Relaxed structures from a DFT study of perovskite SrTiO3 with 4 Ca for Sr in 8 formula units; one quasi-random cell, (001) film at -1% biaxial strain

They can include metastable forms, forms that only their symmetry keeps from distorting, and reference structures, such as a clean host or a free molecule. Many lattices were held, and may come from another functional. Learned potentials proposed many of the starting structures, and made any amorphous part.

A crystal, started in the perovskite structure (CaSrTi2O6), loosely relaxed in PBEsol while clamped as a (001) film:
{"group": "Pmm2", "cell": {"a": 7.649, "b": 7.747, "c": 7.649}, "sites": [["Ca", "1a", 0, 0, 0.4646], ["Ca", "1c", 0.5, 0, 0.4884], ["Ca", "1d", 0.5, 0.5, 0.4975], ["Ca", "1d", 0.5, 0.5, 0.9581], ["O", "2e", 0.2335, 0, 0.7877], ["O", "2e", 0.2651, 0, 0.236], ["O", "2f", 0.2432, 0.5, 0.2904], ["O", "2f", 0.28, 0.5, 0.7238], ["O", "2g", 0, 0.2401, 0.2279], ["O", "2g", 0, 0.2754, 0.7899], ["O", "2h", 0.5, 0.2227, 0.7202], ["O", "2h", 0.5, 0.2553, 0.3101], ["O", "4i", 0.2105, 0.2181, 0.5078], ["O", "4i", 0.2886, 0.2798, 0.0091], ["Sr", "1a", 0, 0, 0.0042], ["Sr", "1b", 0, 0.5, 0.016], ["Sr", "1b", 0, 0.5, 0.5126], ["Sr", "1c", 0.5, 0, 0.9896], ["Ti", "4i", 0.2481, 0.2456, 0.7436], ["Ti", "4i", 0.2558, 0.253, 0.2494]]}

A crystal, started in the perovskite structure (CaSrTi2O6), loosely relaxed in PBEsol while clamped as a (001) film:
{"group": "Pm", "cell": {"a": 7.649, "b": 7.649, "c": 7.745, "beta": 90.01}, "sites": [["Ca", "1a", 0.506, 0, 0.0049], ["Ca", "1a", 0.5194, 0, 0.5029], ["Ca", "1a", 0.9609, 0, 0.0021], ["Ca", "1b", 0.4636, 0.5, 0.5024], ["O", "1a", 0.3032, 0, 0.7197], ["O", "1a", 0.3057, 0, 0.2805], ["O", "1a", 0.7166, 0, 0.766], ["O", "1a", 0.7166, 0, 0.2371], ["O", "1b", 0.2327, 0.5, 0.2276], ["O", "1b", 0.2332, 0.5, 0.7733], ["O", "1b", 0.7941, 0.5, 0.7453], ["O", "1b", 0.7958, 0.5, 0.2583], ["O", "2c", 0.0115, 0.2116, 0.7803], ["O", "2c", 0.0116, 0.2107, 0.2216], ["O", "2c", 0.2331, 0.2715, 0.5001], ["O", "2c", 0.2983, 0.2252, 0.0006], ["O", "2c", 0.5098, 0.2876, 0.7178], ["O", "2c", 0.5103, 0.289, 0.2832], ["O", "2c", 0.7335, 0.2571, 0.0012], ["O", "2c", 0.786, 0.2298, 0.5014], ["Sr", "1a", 0.0193, 0, 0.5034], ["Sr", "1b", 0.0026, 0.5, 0.5036], ["Sr", "1b", 0.496, 0.5, 0.0033], ["Sr", "1b", 0.9946, 0.5, 0.0021], ["Ti", "2c", 0.2516, 0.2452, 0.2514], ["Ti", "2c", 0.2525, 0.2444, 0.7579], ["Ti", "2c", 0.7459, 0.2519, 0.7497], ["Ti", "2c", 0.747, 0.252, 0.2569]]}

A crystal, started in the perovskite structure (CaSrTi2O6), relaxed in PBEsol while clamped as a (001) film:
{"group": "Pm", "cell": {"a": 7.649, "b": 7.649, "c": 7.781, "beta": 90.05}, "sites": [["Ca", "1a", 0.0091, 0, 0.4845], ["Ca", "1a", 0.5097, 0, 0.489], ["Ca", "1a", 0.5173, 0, 0.9763], ["Ca", "1b", 0.4942, 0.5, 0.9922], ["O", "1a", 0.2125, 0, 0.7189], ["O", "1a", 0.243, 0, 0.2947], ["O", "1a", 0.7465, 0, 0.2128], ["O", "1a", 0.7671, 0, 0.7956], ["O", "1b", 0.2672, 0.5, 0.2167], ["O", "1b", 0.2806, 0.5, 0.785], ["O", "1b", 0.7244, 0.5, 0.7212], ["O", "1b", 0.7441, 0.5, 0.2835], ["O", "2c", 0.0006, 0.252, 0.2291], ["O", "2c", 0.2239, 0.2825, 0.5048], ["O", "2c", 0.2847, 0.2117, 0.0052], ["O", "2c", 0.4988, 0.2139, 0.723], ["O", "2c", 0.5008, 0.2394, 0.293], ["O", "2c", 0.7121, 0.2834, 0.0043], ["O", "2c", 0.7806, 0.2095, 0.505], ["O", "2c", 0.9986, 0.2728, 0.7814], ["Sr", "1a", 0.0143, 0, 0.9965], ["Sr", "1b", 0.4875, 0.5, 0.4971], ["Sr", "1b", 0.9857, 0.5, 0.498], ["Sr", "1b", 0.9955, 0.5, 0.0039], ["Ti", "2c", 0.2493, 0.2484, 0.7391], ["Ti", "2c", 0.2563, 0.2462, 0.2415], ["Ti", "2c", 0.7457, 0.2492, 0.2399], ["Ti", "2c", 0.7511, 0.2458, 0.7406]]}

A crystal, started in the perovskite structure (CaSrTi2O6), relaxed in r2SCAN+rVV10 while clamped as a (001) film:
{"group": "Pm", "cell": {"a": 7.658, "b": 7.658, "c": 7.785, "beta": 90.01}, "sites": [["Ca", "1a", 0.0064, 0, 0.4869], ["Ca", "1a", 0.5044, 0, 0.4926], ["Ca", "1a", 0.5174, 0, 0.9813], ["Ca", "1b", 0.496, 0.5, 0.9922], ["O", "1a", 0.2158, 0, 0.7175], ["O", "1a", 0.2376, 0, 0.292], ["O", "1a", 0.7537, 0, 0.2146], ["O", "1a", 0.7669, 0, 0.7928], ["O", "1b", 0.2714, 0.5, 0.2174], ["O", "1b", 0.2795, 0.5, 0.7842], ["O", "1b", 0.7253, 0.5, 0.7238], ["O", "1b", 0.7397, 0.5, 0.2812], ["O", "2c", 0.0008, 0.257, 0.2299], ["O", "2c", 0.2261, 0.2815, 0.5042], ["O", "2c", 0.2832, 0.2127, 0.0045], ["O", "2c", 0.499, 0.2158, 0.7241], ["O", "2c", 0.5007, 0.2339, 0.2897], ["O", "2c", 0.7135, 0.2807, 0.0041], ["O", "2c", 0.7788, 0.212, 0.5046], ["O", "2c", 0.999, 0.2712, 0.779], ["Sr", "1a", 0.0138, 0, 0.9974], ["Sr", "1b", 0.4884, 0.5, 0.497], ["Sr", "1b", 0.9863, 0.5, 0.4968], ["Sr", "1b", 0.9962, 0.5, 0.0025], ["Ti", "2c", 0.2495, 0.2485, 0.74], ["Ti", "2c", 0.2556, 0.2464, 0.2421], ["Ti", "2c", 0.7459, 0.2488, 0.2412], ["Ti", "2c", 0.7504, 0.2459, 0.7415]]}
